Relaxed crystal structures

Ba9Nb2O(CN2)N8 (P-1), relaxed in r2SCAN:
{"group": "P-1", "cell": {"a": 8.021, "b": 9.64, "c": 12.656, "alpha": 76.04, "beta": 85.77, "gamma": 87.89}, "sites": [["Ba", "2i", 0.0012, 0.1796, 0.0803], ["Ba", "2i", 0.03, 0.879, 0.3719], ["Ba", "2i", 0.0382, 0.5696, 0.2266], ["Ba", "2i", 0.2341, 0.791, 0.6582], ["Ba", "2i", 0.2449, 0.4859, 0.4982], ["Ba", "2i", 0.3257, 0.9183, 0.1187], ["Ba", "2i", 0.4673, 0.2593, 0.1179], ["Ba", "2i", 0.4858, 0.4313, 0.7763], ["Ba", "2i", 0.4908, 0.1167, 0.6079], ["Nb", "2i", 0.23, 0.1353, 0.8368], ["Nb", "2i", 0.2325, 0.2022, 0.3795], ["C", "2i", 0.2381, 0.558, 0.9657], ["O", "2i", 0.283, 0.6994, 0.3227], ["N", "2i", 0.0057, 0.8655, 0.1212], ["N", "2i", 0.0437, 0.3294, 0.4152], ["N", "2i", 0.1973, 0.5751, 0.8713], ["N", "2i", 0.2122, 0.1307, 0.2477], ["N", "2i", 0.2378, 0.032, 0.4986], ["N", "2i", 0.2592, 0.2947, 0.7062], ["N", "2i", 0.2858, 0.5517, 0.0573], ["N", "2i", 0.3012, 0.9537, 0.8006], ["N", "2i", 0.3568, 0.1726, 0.9533], ["N", "2i", 0.4402, 0.3068, 0.378]]}

Ba11(CN2)2N6 (P42/mnm), relaxed in r2SCAN:
{"group": "P4_2/mnm", "cell": {"a": 16.278, "c": 4.1}, "sites": [["Ba", "2a", 0, 0, 0], ["Ba", "4f", 0.175, 0.175, 0], ["Ba", "8i", 0.1184, 0.617, 0], ["Ba", "8i", 0.2914, 0.4812, 0], ["C", "4g", 0.1778, 0.8222, 0], ["N", "4g", 0.124, 0.876, 0], ["N", "4g", 0.2313, 0.7687, 0], ["N", "4g", 0.4039, 0.5961, 0], ["N", "8i", 0.0342, 0.3135, 0]]}

Ba11(CN2)2N6 (Pnn2), relaxed in r2SCAN:
{"group": "Pnn2", "cell": {"a": 16.356, "b": 16.189, "c": 4.104}, "sites": [["Ba", "2a", 0, 0, 0.06], ["Ba", "4c", 0.1813, 0.1696, 0.0185], ["Ba", "4c", 0.1158, 0.613, 0.0204], ["Ba", "4c", 0.6212, 0.1204, 0.0209], ["Ba", "4c", 0.2934, 0.4766, 0.0279], ["Ba", "4c", 0.4863, 0.29, 0.0278], ["C", "4c", 0.1739, 0.8189, 0.0192], ["N", "4c", 0.1201, 0.8726, 0.0283], ["N", "4c", 0.2278, 0.7658, 0.0088], ["N", "4c", 0.4013, 0.5939, 0.9966], ["N", "4c", 0.0357, 0.3169, 0.0223], ["N", "4c", 0.3101, 0.0341, 0.0203]]}

Ba11(CN2)2N6 (P42nm), relaxed in PBEsol:
{"group": "P4_2nm", "cell": {"a": 16.104, "c": 4.041}, "sites": [["Ba", "2a", 0, 0, 0], ["Ba", "4c", 0.1753, 0.1753, 0.0533], ["Ba", "8d", 0.0193, 0.7909, 0.54], ["Ba", "8d", 0.1162, 0.3802, 0.5493], ["C", "4c", 0.3219, 0.3219, 0.5518], ["N", "4c", 0.0974, 0.0974, 0.5775], ["N", "4c", 0.2676, 0.2676, 0.5649], ["N", "4c", 0.3764, 0.3764, 0.5399], ["N", "8d", 0.0299, 0.3148, 0.0482]]}

Ba2(CN2)F2 (P-3m1), relaxed in r2SCAN:
{"group": "P-3m1", "cell": {"a": 4.349, "c": 8.614}, "sites": [["Ba", "2d", "1/3", "2/3", 0.2908], ["C", "1a", 0, 0, 0], ["N", "2c", 0, 0, 0.143], ["F", "2d", "1/3", "2/3", 0.5984]]}

Ba2(CN2)F2 (Cmce), relaxed in r2SCAN:
{"group": "Cmce", "cell": {"a": 13.379, "b": 6.11, "c": 6.106}, "sites": [["Ba", "8d", 0.3659, 0, 0], ["C", "4a", 0, 0, 0], ["N", "8f", 0, 0.1427, 0.143], ["F", "8e", 0.25, 0.2536, 0.25]]}

Ba3(CO3)Cl4 (Pnma), relaxed in r2SCAN:
{"group": "Pnma", "cell": {"a": 8.411, "b": 9.557, "c": 12.472}, "sites": [["Ba", "4c", 0.045, 0.25, 0.0354], ["Ba", "8d", 0.0501, 0.5075, 0.3195], ["C", "4c", 0.2775, 0.25, 0.2887], ["O", "4c", 0.1403, 0.25, 0.2437], ["O", "8d", 0.1573, 0.6324, 0.8137], ["Cl", "4c", 0.1617, 0.25, 0.7965], ["Cl", "4c", 0.4514, 0.25, 0.0143], ["Cl", "8d", 0.1952, 0.5409, 0.08]]}
